Relaxed crystal structures

Sc2BiAs (R-3m), relaxed in r2SCAN:
{"group": "R-3m", "cell": {"a": 4.02, "c": 20.268}, "sites": [["As", "3a", 0, 0, 0], ["Bi", "3b", 0, 0, 0.5], ["Sc", "6c", 0, 0, 0.2592]]}
